Relaxed surfaces of YPd3Al2 (Imma)

Miller indices refer to the conventional cell with roughly a = 7.5 Å, b = 9.7 Å, c = 5.7 Å. A slab's termination, or an adsorbate's site, needn't be the most stable one. Unless it was free, the lattice is the bulk crystal's, which may come from another functional.

A (101) slab with Pd5Y3 beyond the crystal's formula (22 Al, 38 Pd and 14 Y atoms), relaxed in r2SCAN+rVV10:
74
Lattice="6.7463 0 0 0.2735 13.4898 0 0 0 28.9456" pbc="T T F"
Y 4.607 7.783 7.903
Pd 2.026 1.417 8.006
Pd 1.876 8.252 8.016
Al 2.334 5.597 8.435
Al 4.461 1.113 8.487
Al 2.531 12.479 8.484
Pd 6.712 0.033 9.026
Pd 3.521 3.414 9.008
Pd 0.139 6.548 9.009
Pd 3.56 10.2 8.956
Y 6.5 3.631 9.1
Y 6.701 10.577 9.165
Pd 4.336 5.898 9.985
Pd 4.518 12.628 10.051
Y 2.28 8 10.738
Pd 5.402 8.335 10.748
Y 2.146 1.305 10.782
Pd 5.219 1.587 10.924
Pd 1.901 4.898 10.903
Pd 2.049 11.737 10.933
Al 6.427 6.03 11.345
Al 4.263 10.483 11.297
Al 4.161 3.803 11.359
Al 6.616 12.843 11.376
Pd 6.491 3.7 12.233
Pd 6.594 10.488 12.196
Al 6.667 8.135 13.007
Al 2.193 10.339 13.037
Al 6.55 1.37 13.104
Al 2.089 3.613 13.082
Pd 4.329 2.464 13.546
Pd 0.997 5.85 13.501
Pd 4.446 9.192 13.468
Y 4.085 6.148 13.577
Pd 1.149 12.585 13.563
Y 4.236 12.881 13.552
Pd 1.965 8.301 14.448
Pd 1.856 1.569 14.498
Y 6.483 3.722 15.368
Pd 2.824 4.02 15.445
Pd 6.239 7.405 15.399
Y 6.605 10.478 15.394
Pd 2.945 10.774 15.383
Pd 6.121 0.677 15.478
Al 4.018 8.499 15.842
Al 3.9 1.735 15.938
Al 1.732 6.257 15.863
Al 1.902 13.02 15.909
Pd 4.077 6.17 16.713
Pd 4.247 12.871 16.749
Al 4.14 3.839 17.601
Al 6.406 6.067 17.587
Al 4.225 10.517 17.57
Al 6.578 12.876 17.649
Pd 1.92 4.971 18.042
Pd 5.349 8.282 18.021
Pd 2.046 11.623 18.012
Pd 5.166 1.534 18.197
Y 1.542 1.87 18.208
Y 1.676 8.564 18.163
Pd 6.323 10.731 18.895
Pd 6.232 3.971 18.961
Y 4.067 6.239 19.846
Y 4.14 12.782 19.78
Pd 3.683 3.321 19.936
Pd 0.3 6.456 19.938
Pd 3.856 9.837 19.919
Pd 0.535 13.16 19.989
Al 1.487 4.272 20.51
Al 6.106 8.756 20.458
Al 1.564 10.88 20.462
Pd 1.945 1.618 20.929
Pd 1.795 8.452 20.94
Y 5.961 2.087 21.043

A (101) slab with Pd beyond the crystal's formula (12 Al, 19 Pd and 6 Y atoms), relaxed in r2SCAN+rVV10:
37
Lattice="6.7463 0 0 -0.1367 6.7449 0 0 0 28.9456" pbc="T T F"
Pd 5.313 1.98 8.012
Al 1.004 2.232 8.474
Al 5.516 4.422 8.474
Pd 3.235 3.399 8.991
Pd -0.109 6.676 8.991
Y 2.887 6.388 9.092
Pd 0.766 4.223 10.023
Y 5.415 2.083 10.759
Pd 1.782 1.787 10.889
Pd 5.056 5.19 10.889
Al 2.878 4.062 11.338
Al 0.562 6.332 11.338
Pd 2.903 6.405 12.201
Al 3.096 1.998 13.065
Al 5.24 6.509 13.065
Pd 0.881 0.893 13.516
Pd 4.179 4.271 13.516
Y 0.515 3.967 13.564
Pd 5.147 1.81 14.473
Pd 2.667 2.728 15.429
Pd 5.978 6.094 15.429
Y 2.896 6.398 15.381
Al 0.451 1.622 15.88
Al 4.918 3.856 15.88
Pd 0.508 3.961 16.744
Al 2.849 4.033 17.608
Al 0.533 6.303 17.608
Pd 1.766 1.833 18.056
Pd 5.102 5.175 18.056
Y 4.879 1.537 18.187
Pd 2.645 6.142 18.923
Y 0.524 3.977 19.854
Pd 0.312 0.221 19.955
Pd 3.52 3.689 19.955
Al 2.543 1.388 20.472
Al 4.641 5.943 20.472
Pd 4.981 1.641 20.933

A (101) slab with Pd4Y3 beyond the crystal's formula (10 Al, 19 Pd and 8 Y atoms), relaxed in r2SCAN+rVV10:
37
Lattice="6.7463 0 0 -0.1367 6.7449 0 0 0 28.9456" pbc="T T F"
Y 5.645 4.473 7.906
Pd 5.185 1.754 7.999
Al 1.076 2.242 8.445
Pd 0.115 0.039 9.046
Pd 3.251 3.414 8.97
Y 2.869 6.495 9.189
Pd 0.765 4.245 10.006
Y 5.427 2.154 10.759
Pd 5.046 5.221 10.792
Pd 1.746 1.819 10.944
Al 2.9 4.065 11.321
Al 0.544 6.321 11.38
Pd 2.884 6.387 12.23
Al 5.229 6.514 13.047
Al 3.108 1.998 13.054
Pd 0.882 0.88 13.547
Pd 4.225 4.265 13.496
Y 0.529 3.964 13.568
Pd 5.147 1.81 14.473
Pd 2.666 2.74 15.399
Pd 5.933 6.1 15.45
Y 2.882 6.401 15.377
Al 0.44 1.623 15.892
Al 4.928 3.852 15.898
Pd 0.527 3.978 16.716
Al 2.867 4.044 17.566
Al 0.511 6.3 17.625
Pd 1.801 1.802 18.001
Y 4.867 1.466 18.187
Pd 5.111 5.144 18.154
Pd 2.646 6.12 18.94
Y 0.542 3.87 19.756
Pd 3.433 3.581 19.899
Pd 0.296 0.207 19.975
Al 2.472 1.378 20.5
Pd 5.109 1.867 20.946
Y 4.512 5.892 21.039

A (101) slab with Pd6Y6 beyond the crystal's formula (20 Al, 36 Pd and 16 Y atoms), relaxed in r2SCAN+rVV10:
72
Lattice="6.7463 0 0 0.2735 13.4898 0 0 0 28.9456" pbc="T T F"
Y 4.578 7.711 7.876
Y 2.683 12.483 7.938
Pd 1.849 8.304 8.01
Al 4.674 1.163 8.517
Al 2.306 5.56 8.462
Pd 3.422 3.276 9.026
Pd 6.877 6.586 9.009
Pd 3.635 10.097 8.979
Pd 0.105 0.034 9.057
Y 6.444 3.695 9.168
Y 6.646 10.491 9.202
Pd 4.324 5.84 9.985
Pd 4.523 12.641 10.028
Y 2.276 7.994 10.746
Y 2.166 1.264 10.779
Pd 5.367 8.309 10.776
Pd 2.047 11.719 10.822
Pd 1.867 4.855 10.907
Pd 5.232 1.573 10.987
Al 6.432 6.05 11.342
Al 4.271 10.512 11.313
Al 4.091 3.755 11.36
Al 6.646 12.841 11.368
Pd 6.604 10.491 12.21
Pd 6.409 3.756 12.274
Al 6.65 8.13 12.998
Al 2.209 10.384 13.008
Al 6.575 1.402 13.118
Al 2.034 3.571 13.094
Pd 1.021 5.855 13.494
Pd 4.446 9.207 13.47
Pd 4.311 2.46 13.569
Y 4.09 6.114 13.553
Pd 1.174 12.599 13.553
Y 4.262 12.902 13.556
Pd 1.956 8.326 14.399
Pd 1.866 1.543 14.546
Y 6.478 3.755 15.392
Pd 6.256 7.409 15.377
Y 6.579 10.457 15.39
Pd 2.92 10.761 15.393
Pd 6.122 0.663 15.476
Pd 2.8 4.015 15.452
Al 3.992 8.468 15.828
Al 3.917 1.74 15.948
Al 1.788 6.299 15.852
Al 1.886 12.975 15.938
Pd 4.159 6.114 16.672
Pd 4.237 12.868 16.736
Al 4.135 3.82 17.604
Al 6.476 6.114 17.586
Al 4.195 10.519 17.578
Al 6.57 12.847 17.632
Pd 1.954 5.014 18.039
Pd 5.336 8.297 17.959
Pd 2.048 11.64 18.124
Pd 5.2 1.56 18.17
Y 1.545 1.875 18.199
Y 1.655 8.606 18.166
Pd 6.318 10.718 18.918
Pd 6.243 4.03 18.96
Y 4.195 12.869 19.743
Y 4.124 6.174 19.778
Pd 3.691 3.283 19.936
Pd 0.399 6.593 19.92
Pd 3.716 9.836 19.889
Pd 0.459 13.262 19.966
Al 5.894 8.706 20.429
Al 1.515 4.309 20.484
Pd 1.972 1.565 20.935
Y 1.411 10.876 21.008
Y 5.989 2.158 21.07

A (101) slab with Pd3Y3 beyond the crystal's formula (22 Al, 36 Pd and 14 Y atoms), relaxed in r2SCAN+rVV10:
72
Lattice="6.7463 0 0 0.2735 13.4898 0 0 0 28.9456" pbc="T T F"
Y 2.662 12.466 7.927
Pd 2.105 8.151 8.046
Al 4.648 1.196 8.508
Al 2.317 5.673 8.503
Al 4.556 7.812 8.459
Pd 3.39 3.322 9.005
Pd 6.786 6.721 9
Pd 3.657 10.099 9.014
Pd 0.333 13.459 9.018
Y 6.396 3.79 9.139
Y 6.597 10.362 9.155
Pd 4.315 5.846 10.042
Pd 4.492 12.652 9.999
Y 2.122 1.262 10.726
Y 2.248 8.018 10.803
Pd 2.026 11.673 10.78
Pd 1.846 4.867 10.889
Pd 5.322 8.31 10.908
Pd 5.24 1.569 10.955
Al 4.07 3.737 11.342
Al 6.455 6.071 11.345
Al 4.287 10.561 11.342
Al 6.622 12.797 11.334
Pd 6.399 3.764 12.242
Pd 6.636 10.453 12.208
Al 2.229 10.403 13.032
Al 6.569 1.405 13.088
Al 2.014 3.556 13.077
Al 6.651 8.109 13.054
Pd 4.306 2.478 13.54
Pd 1.042 5.846 13.509
Y 4.095 6.108 13.549
Pd 4.458 9.244 13.514
Pd 1.169 12.603 13.511
Y 4.251 12.921 13.56
Pd 1.966 8.335 14.412
Pd 1.856 1.534 14.534
Pd 6.11 0.626 15.432
Y 6.473 3.761 15.396
Pd 2.779 4.024 15.437
Pd 6.261 7.392 15.405
Y 6.59 10.439 15.386
Pd 2.926 10.756 15.435
Al 3.917 1.76 15.892
Al 1.807 6.313 15.869
Al 3.998 8.464 15.858
Al 1.866 12.956 15.914
Pd 4.168 6.106 16.704
Pd 4.205 12.907 16.737
Al 4.112 3.798 17.601
Al 6.497 6.132 17.604
Al 4.219 10.562 17.611
Al 6.554 12.798 17.604
Pd 5.245 1.559 18.037
Pd 5.327 8.3 17.99
Y 1.573 1.852 18.142
Pd 1.975 5.003 18.057
Y 1.699 8.608 18.22
Pd 2.069 11.686 18.166
Pd 6.252 4.024 18.904
Pd 6.349 10.707 18.947
Y 4.171 6.079 19.807
Y 4.244 12.997 19.79
Pd 3.782 3.149 19.945
Pd 0.431 6.548 19.94
Pd 3.761 9.901 19.927
Pd 0.437 13.26 19.932
Al 1.504 4.196 20.443
Al 5.92 8.674 20.437
Al 6.011 2.057 20.487
Pd 1.716 1.719 20.9
Y 1.432 10.894 21.018

A (101) slab (24 Al, 36 Pd and 12 Y atoms), relaxed in r2SCAN+rVV10:
72
Lattice="6.7463 0 0 0.2735 13.4898 0 0 0 28.9456" pbc="T T F"
Pd 2.13 8.137 8.04
Al 4.527 1.142 8.497
Al 2.323 5.68 8.502
Al 4.57 7.866 8.478
Al 2.529 12.398 8.48
Pd 0.069 -0.001 9.027
Pd 3.41 3.336 9.01
Pd 6.788 6.723 8.99
Pd 3.636 10.17 9.004
Y 6.351 3.809 9.118
Y 6.641 10.467 9.098
Pd 4.317 5.871 10.05
Pd 4.503 12.666 9.988
Y 2.091 1.289 10.708
Y 2.26 8.045 10.782
Pd 5.261 1.589 10.909
Pd 1.845 4.873 10.878
Pd 5.352 8.344 10.879
Pd 2.049 11.697 10.908
Al 4.073 3.747 11.347
Al 6.46 6.087 11.339
Al 4.305 10.563 11.334
Al 6.596 12.805 11.341
Pd 6.407 3.765 12.225
Pd 6.639 10.459 12.206
Al 6.552 1.407 13.082
Al 2.016 3.575 13.072
Al 6.666 8.12 13.055
Al 2.232 10.383 13.064
Pd 4.303 2.47 13.525
Pd 1.027 5.848 13.514
Pd 4.464 9.229 13.508
Pd 1.139 12.604 13.516
Y 4.101 6.119 13.553
Y 4.231 12.915 13.556
Pd 1.976 8.321 14.436
Pd 1.845 1.548 14.509
Pd 6.104 0.64 15.437
Y 6.466 3.75 15.393
Pd 2.795 4.021 15.432
Pd 6.264 7.399 15.421
Y 6.61 10.444 15.39
Pd 2.956 10.755 15.43
Al 3.902 1.749 15.89
Al 1.806 6.294 15.873
Al 4.016 8.463 15.864
Al 1.863 12.977 15.882
Pd 4.161 6.104 16.721
Pd 4.202 12.901 16.739
Al 4.107 3.783 17.606
Al 6.494 6.122 17.599
Al 4.245 10.554 17.605
Al 6.536 12.796 17.611
Pd 5.307 8.281 18.037
Pd 2.046 11.662 18.037
Pd 5.215 1.526 18.066
Pd 1.976 4.996 18.068
Y 1.562 1.825 18.163
Y 1.73 8.58 18.238
Pd 6.251 3.998 18.896
Pd 6.338 10.693 18.957
Y 4.216 6.061 19.827
Y 4.2 12.892 19.848
Pd 0.411 6.533 19.935
Pd 3.752 9.87 19.919
Pd 0.459 13.19 19.941
Pd 3.78 3.146 19.956
Al 1.499 4.189 20.443
Al 6.04 8.727 20.448
Al 5.998 2.003 20.468
Al 1.566 10.961 20.465
Pd 1.691 1.732 20.906

A (101) slab with Al2 beyond the crystal's formula (26 Al, 36 Pd and 12 Y atoms), relaxed in r2SCAN+rVV10:
74
Lattice="6.7463 0 0 0.2735 13.4898 0 0 0 28.9456" pbc="T T F"
Al 2.02 8.282 7.93
Pd 2.028 1.352 8.003
Al 2.453 5.647 8.443
Al 4.469 1.105 8.455
Al 4.657 7.828 8.468
Al 2.461 12.392 8.482
Pd 3.502 3.4 8.979
Pd 0.268 6.906 8.981
Pd 3.412 10.012 8.999
Pd 6.955 13.451 8.991
Y 6.499 3.714 9.087
Y 6.595 10.451 9.158
Pd 4.443 5.861 9.986
Pd 4.474 12.575 9.97
Y 2.116 1.254 10.752
Pd 5.204 1.571 10.874
Pd 1.924 4.957 10.863
Pd 5.357 8.336 10.889
Pd 2.001 11.66 10.904
Y 2.319 7.992 11.037
Al 4.131 3.78 11.32
Al 6.492 6.092 11.311
Al 4.238 10.529 11.34
Al 6.57 12.81 11.337
Pd 6.48 3.741 12.151
Pd 6.562 10.488 12.253
Al 2.063 3.607 13.049
Al 6.546 1.405 13.056
Al 6.635 8.128 13.085
Al 2.178 10.388 13.095
Pd 4.327 2.514 13.508
Pd 1.038 5.861 13.494
Pd 4.413 9.174 13.499
Pd 1.139 12.62 13.509
Y 4.128 6.09 13.608
Y 4.251 12.896 13.558
Pd 1.861 1.568 14.481
Pd 1.96 8.301 14.464
Y 6.44 3.78 15.337
Pd 6.155 0.696 15.447
Pd 6.241 7.356 15.438
Y 6.59 10.464 15.387
Pd 2.956 10.739 15.436
Pd 2.783 4.009 15.452
Al 3.933 1.742 15.86
Al 1.759 6.262 15.897
Al 4.021 8.464 15.89
Al 1.917 12.971 15.851
Pd 4.279 12.871 16.692
Pd 4.087 6.128 16.794
Al 4.076 3.777 17.634
Al 6.437 6.089 17.626
Al 4.271 10.549 17.608
Al 6.603 12.83 17.605
Y 1.502 1.877 17.908
Pd 2.094 11.699 18.042
Pd 5.21 1.533 18.056
Pd 1.897 4.912 18.083
Pd 5.364 8.298 18.071
Y 1.705 8.615 18.194
Pd 6.125 4.009 18.959
Pd 6.367 10.784 18.976
Y 4.246 12.908 19.787
Y 4.068 6.156 19.858
Pd 0.683 13.348 19.947
Pd 3.553 2.963 19.965
Pd 0.319 6.469 19.967
Pd 3.886 9.908 19.954
Al 5.911 2.042 20.478
Al 1.368 4.223 20.502
Al 6.098 8.764 20.491
Al 1.634 10.967 20.463
Pd 1.793 8.518 20.943
Al 1.802 1.588 21.015

A (101) slab with PdY3 beyond the crystal's formula (22 Al, 34 Pd and 14 Y atoms), relaxed in r2SCAN+rVV10:
70
Lattice="6.7463 0 0 0.2735 13.4898 0 0 0 27.2118" pbc="T T F"
Y 0.366 12.013 7.105
Al 4.843 3.171 7.634
Al 4.894 9.733 7.622
Al 0.387 5.363 7.652
Pd 5.853 0.891 8.149
Pd 2.849 11.039 8.125
Pd 2.667 4.305 8.192
Pd 6.023 7.533 8.177
Y 2.183 1.378 8.324
Y 2.206 8.051 8.283
Pd 6.911 10.15 9.139
Pd 6.804 3.431 9.183
Y 4.69 5.563 9.892
Y 4.848 12.291 9.916
Pd 1.207 12.642 9.878
Pd 4.315 2.501 10.074
Pd 1.084 5.888 10.061
Pd 4.437 9.146 10.054
Al 2.288 10.395 10.428
Al 6.523 1.291 10.46
Al 2.16 3.664 10.516
Al 6.641 8.031 10.498
Pd 2.086 1.321 11.363
Pd 2.205 8.087 11.386
Al 2.464 12.44 12.141
Al 4.451 1.152 12.182
Al 2.374 5.717 12.24
Al 4.575 7.87 12.232
Pd 3.567 10.154 12.623
Pd 6.98 13.446 12.595
Pd 3.419 3.398 12.694
Y 6.534 3.676 12.679
Pd 6.866 6.74 12.684
Y 6.669 10.381 12.676
Pd 4.419 5.832 13.649
Pd 4.511 12.592 13.563
Y 2.122 1.258 14.533
Pd 5.238 1.537 14.517
Y 2.261 8.043 14.536
Pd 2.065 11.685 14.528
Pd 1.95 4.978 14.617
Pd 5.363 8.27 14.589
Al 4.206 3.782 15.029
Al 4.356 10.555 14.98
Al 6.556 12.707 14.972
Al 6.467 5.984 15.071
Pd 6.57 3.613 15.849
Pd 6.726 10.338 15.826
Al 6.497 1.271 16.696
Al 2.29 10.393 16.714
Al 2.134 3.644 16.752
Al 6.643 8.029 16.783
Pd 4.342 2.434 17.137
Pd 4.493 9.279 17.158
Pd 1.1 12.537 17.151
Pd 0.977 5.782 17.333
Y 4.083 6.134 17.296
Y 4.241 12.861 17.32
Pd 1.853 1.503 18.029
Pd 2.02 8.275 18.073
Y 6.474 3.557 18.887
Y 6.725 10.373 18.928
Pd 5.99 0.63 19.02
Pd 2.907 10.892 19.034
Pd 2.804 4.044 19.063
Pd 6.082 7.385 19.087
Al 3.813 1.764 19.577
Al 4.037 8.691 19.59
Al 1.797 13.062 19.56
Y 1.818 6.411 20.107

A (101) slab with Y2 beyond the crystal's formula (24 Al, 36 Pd and 14 Y atoms), relaxed in r2SCAN+rVV10:
74
Lattice="6.7463 0 0 0.2735 13.4898 0 0 0 28.9456" pbc="T T F"
Y 1.944 8.337 7.301
Pd 2.022 1.339 8.014
Al 2.419 5.513 8.405
Al 4.821 7.928 8.408
Al 4.448 1.061 8.472
Al 2.445 12.367 8.492
Pd 3.528 3.358 9.008
Pd 0.301 6.859 8.981
Pd 3.373 10.011 8.969
Pd 6.943 13.478 9.004
Y 6.515 3.664 9.078
Y 6.503 10.564 9.212
Pd 4.386 5.923 9.907
Pd 4.463 12.588 10.057
Y 2.134 1.283 10.78
Pd 5.209 1.599 10.881
Pd 1.918 4.95 10.863
Y 2.303 7.953 10.861
Pd 5.375 8.318 10.902
Pd 1.99 11.644 10.919
Al 4.192 3.857 11.314
Al 6.437 6.045 11.311
Al 4.181 10.477 11.345
Al 6.595 12.848 11.354
Pd 6.532 3.703 12.181
Pd 6.501 10.53 12.265
Al 6.531 1.377 13.059
Al 2.117 3.658 13.051
Al 6.664 8.151 13.086
Al 2.125 10.316 13.086
Pd 4.335 2.519 13.5
Pd 1.017 5.873 13.48
Pd 4.407 9.17 13.508
Pd 1.161 12.599 13.528
Y 4.245 12.861 13.541
Y 4.115 6.134 13.627
Pd 1.859 1.59 14.421
Pd 1.962 8.28 14.525
Y 6.452 3.735 15.319
Pd 6.161 0.7 15.438
Pd 6.232 7.35 15.446
Y 6.596 10.498 15.405
Pd 2.934 10.761 15.417
Pd 2.804 3.996 15.465
Al 3.903 1.718 15.86
Al 1.704 6.211 15.894
Al 4.037 8.493 15.887
Al 1.969 13.043 15.86
Pd 4.34 12.829 16.681
Pd 4.036 6.166 16.765
Al 4.131 3.824 17.634
Al 6.375 6.012 17.631
Al 4.246 10.511 17.592
Al 6.66 12.883 17.601
Pd 5.193 1.552 18.044
Pd 2.105 11.715 18.027
Y 1.518 1.917 18.085
Pd 1.903 4.919 18.083
Pd 5.359 8.27 18.065
Y 1.687 8.586 18.166
Pd 6.378 10.771 18.888
Pd 6.181 3.947 19.039
Y 4.338 12.795 19.734
Y 4.053 6.206 19.868
Pd 0.294 6.511 19.938
Pd 3.898 9.881 19.942
Pd 3.52 3.01 19.965
Pd 0.721 13.348 19.976
Al 5.746 1.941 20.538
Al 1.402 4.356 20.54
Al 6.119 8.809 20.473
Al 1.65 10.992 20.454
Pd 1.799 8.53 20.932
Y 1.877 1.532 21.644

A (101) slab with Pd2Y3 beyond the crystal's formula (10 Al, 17 Pd and 8 Y atoms), relaxed in r2SCAN+rVV10:
35
Lattice="6.7463 0 0 -0.1367 6.7449 0 0 0 27.2118" pbc="T T F"
Y 1.501 0.163 7.114
Al 3.633 4.723 7.621
Pd 2.363 2.656 8.155
Pd 5.785 5.874 8.161
Y 5.357 2.136 8.347
Pd 3.184 6.726 9.173
Pd 0.821 0.965 9.918
Y 1.105 4.618 9.938
Pd 4.19 4.27 10.092
Al 3.021 2.088 10.465
Al 5.336 6.483 10.481
Pd 5.353 2.038 11.382
Al 0.978 2.232 12.179
Al 5.515 4.413 12.212
Pd -0.091 6.713 12.631
Pd 3.263 3.342 12.664
Y 2.967 6.466 12.676
Pd 0.819 4.278 13.606
Y 5.416 2.09 14.535
Pd 5.12 5.213 14.548
Pd 1.728 1.842 14.581
Al 2.868 4.142 15
Al 0.659 6.323 15.033
Pd 3.03 6.517 15.83
Al 3.047 2.072 16.731
Al 5.362 6.467 16.747
Pd 4.193 4.285 17.119
Pd 0.953 0.845 17.294
Y 0.532 3.938 17.274
Pd 5.199 1.829 18.039
Y 3.026 6.419 18.865
Pd 2.598 2.681 19.051
Pd 6.02 5.899 19.057
Al 4.75 3.832 19.59
Y 0.273 1.647 20.097

A (101) slab with Al4PdY beyond the crystal's formula (26 Al, 34 Pd and 12 Y atoms), relaxed in r2SCAN+rVV10:
72
Lattice="6.7463 0 0 0.2735 13.4898 0 0 0 28.9456" pbc="T T F"
Al 2.037 8.241 7.953
Al 4.587 1.113 8.473
Al 2.434 5.586 8.458
Al 4.674 7.796 8.471
Al 2.499 12.318 8.484
Pd 3.455 3.289 9.004
Pd 0.264 6.893 8.983
Pd 3.434 9.975 9.01
Pd 0.354 13.463 9.024
Y 6.395 3.802 9.109
Y 6.626 10.444 9.157
Pd 4.492 12.598 9.914
Pd 4.414 5.849 10.022
Y 2.108 1.247 10.691
Pd 5.236 1.57 10.891
Pd 1.888 4.912 10.856
Pd 5.363 8.356 10.879
Pd 2.014 11.669 10.918
Y 2.337 7.998 11.06
Al 4.078 3.746 11.329
Al 6.497 6.12 11.315
Al 4.259 10.56 11.327
Al 6.569 12.813 11.336
Pd 6.42 3.782 12.172
Pd 6.565 10.501 12.274
Al 6.559 1.43 13.066
Al 2.02 3.582 13.054
Al 6.628 8.133 13.077
Al 2.192 10.411 13.095
Pd 4.315 2.505 13.515
Pd 1.044 5.861 13.495
Pd 4.41 9.176 13.489
Pd 1.135 12.634 13.506
Y 4.136 6.065 13.596
Y 4.256 12.909 13.555
Pd 1.955 8.311 14.44
Pd 1.867 1.559 14.506
Y 6.431 3.804 15.35
Pd 6.252 7.365 15.43
Y 6.585 10.451 15.391
Pd 2.959 10.725 15.439
Pd 6.157 0.694 15.456
Pd 2.777 4.008 15.451
Al 3.939 1.736 15.869
Al 1.802 6.287 15.892
Al 4.008 8.44 15.88
Al 1.902 12.948 15.85
Pd 4.276 12.858 16.672
Pd 4.147 6.087 16.773
Al 4.071 3.749 17.63
Al 6.49 6.123 17.616
Al 4.272 10.546 17.61
Al 6.582 12.799 17.619
Y 1.484 1.872 17.886
Pd 2.081 11.69 18.028
Pd 5.205 1.514 18.066
Pd 1.933 4.958 18.089
Pd 5.331 8.3 18.055
Y 1.713 8.623 18.254
Pd 6.154 4.02 18.924
Pd 6.349 10.761 19.032
Y 4.172 6.068 19.836
Y 4.215 12.915 19.789
Pd 0.367 6.58 19.941
Pd 3.741 9.896 19.921
Pd 0.661 13.384 19.936
Pd 3.557 2.977 19.963
Al 5.893 2.073 20.475
Al 1.387 4.283 20.487
Al 5.98 8.756 20.473
Al 1.596 11.042 20.462
Al 1.784 1.629 20.993

A (101) slab with Al2Pd2Y beyond the crystal's formula (12 Al, 17 Pd and 6 Y atoms), relaxed in r2SCAN+rVV10:
35
Lattice="6.7463 0 0 -0.1367 6.7449 0 0 0 27.2118" pbc="T T F"
Al 1.348 0.243 7.634
Al 3.52 4.725 7.634
Pd 2.42 2.535 8.164
Pd 5.79 5.843 8.164
Y 5.36 2.027 8.258
Pd 3.184 6.692 9.148
Y 1.086 4.551 9.856
Pd 0.84 0.947 10.028
Pd 4.234 4.232 10.028
Al 3.065 2.066 10.48
Al 5.309 6.478 10.48
Pd 5.381 2.049 11.373
Al 1.001 2.24 12.2
Al 5.524 4.418 12.2
Pd 3.28 3.373 12.651
Y 2.947 6.449 12.678
Pd -0.136 6.72 12.651
Pd 0.819 4.278 13.606
Y 5.437 2.106 14.534
Pd 1.773 1.835 14.561
Pd 5.103 5.182 14.561
Al 2.859 4.137 15.011
Al 0.636 6.315 15.011
Pd 3.002 6.506 15.839
Al 3.075 2.077 16.732
Al 5.319 6.489 16.732
Pd 0.933 0.864 17.184
Pd 4.149 4.323 17.184
Y 0.551 4.004 17.356
Pd 5.199 1.864 18.064
Pd 2.593 2.712 19.048
Pd 5.964 6.02 19.048
Y 3.024 6.528 18.954
Al 0.426 1.567 19.578
Al 4.863 3.83 19.578

A (101) slab with Al4Pd2Y beyond the crystal's formula (14 Al, 17 Pd and 6 Y atoms), relaxed in r2SCAN+rVV10:
37
Lattice="6.7463 0 0 -0.1367 6.7449 0 0 0 28.9456" pbc="T T F"
Al 5.216 1.881 7.933
Al 1.121 2.316 8.448
Al 5.598 4.54 8.448
Pd 6.608 0.149 8.979
Pd 3.457 3.238 8.979
Y 2.932 6.435 9.155
Pd 0.857 4.317 9.912
Pd 1.767 1.802 10.873
Pd 5.071 5.176 10.873
Y 5.5 2.171 11.035
Al 2.883 4.029 11.309
Al 0.528 6.336 11.309
Pd 2.859 6.36 12.205
Al 3.066 1.973 13.077
Al 5.215 6.478 13.077
Pd 0.846 0.911 13.488
Pd 4.198 4.237 13.488
Y 0.57 4.024 13.615
Pd 5.147 1.81 14.473
Y 2.841 6.341 15.331
Pd 2.701 2.709 15.458
Pd 5.959 6.128 15.458
Al 0.482 1.648 15.869
Al 4.943 3.887 15.869
Pd 0.552 4.005 16.74
Al 2.883 4.029 17.636
Al 0.528 6.337 17.636
Y 4.794 1.45 17.911
Pd 1.78 1.818 18.072
Pd 5.086 5.189 18.072
Pd 2.554 6.049 19.034
Y 0.479 3.931 19.791
Pd 0.091 0.383 19.966
Pd 3.686 3.471 19.966
Al 2.427 1.304 20.498
Al 4.56 5.825 20.498
Al 5.078 1.74 21.012

A (101) slab with Al2Y4 beyond the crystal's formula (18 Al, 24 Pd and 12 Y atoms), relaxed in r2SCAN+rVV10:
54
Lattice="6.7463 0 0 0.2735 13.4898 0 0 0 26.1567" pbc="T T F"
Y 2.301 1.302 8.11
Y 2.136 7.979 8.134
Al 6.597 3.682 8.603
Pd 6.886 10.145 9.069
Pd 4.425 2.637 9.53
Pd 4.319 9.018 9.528
Pd 1.307 12.716 9.459
Pd 0.928 5.794 9.57
Al 6.45 1.277 9.729
Al 2.431 10.562 9.7
Y 5.015 12.178 9.667
Y 4.575 5.614 9.833
Al 2.209 3.748 9.855
Al 6.451 7.916 9.89
Pd 1.993 1.502 10.868
Pd 2.044 8.146 10.893
Al 4.408 1.18 11.605
Al 2.531 12.564 11.619
Al 2.225 5.745 11.762
Al 4.461 7.952 11.802
Pd 6.727 0.032 12.044
Pd 3.521 10.213 12.03
Y 6.835 10.33 12.104
Pd 3.442 3.45 12.17
Y 6.547 3.585 12.164
Pd 6.745 6.74 12.173
Pd 4.615 12.559 12.991
Pd 4.316 5.865 13.165
Y 2.11 1.349 13.993
Pd 5.215 1.485 13.987
Pd 2.185 11.684 13.984
Pd 1.93 4.903 14.113
Y 2.096 8.095 14.053
Pd 5.409 8.212 14.127
Al 4.469 10.473 14.355
Al 6.705 12.68 14.395
Al 6.399 5.86 14.538
Al 4.249 3.755 14.552
Pd 6.664 3.432 15.289
Pd 6.886 10.279 15.264
Al 6.447 1.187 16.302
Al 2.479 10.508 16.267
Y 4.355 12.811 16.324
Al 2.207 3.658 16.428
Y 3.916 6.247 16.49
Al 6.5 7.863 16.457
Pd 4.232 2.298 16.627
Pd 4.611 9.407 16.629
Pd 1.256 12.631 16.587
Pd 0.877 5.709 16.698
Pd 2.044 8.279 17.088
Al 2.06 1.253 17.554
Y 6.356 3.633 18.047
Y 6.794 10.446 18.023
